Relaxed crystal structures

MoNi4As2 (P42/mnm), relaxed in r2SCAN:
{"group": "P4_2/mnm", "cell": {"a": 6.914, "c": 3.645}, "sites": [["Mo", "2a", 0, 0, 0], ["Ni", "8i", 0.1623, 0.5865, 0], ["As", "4f", 0.2833, 0.2833, 0]]}
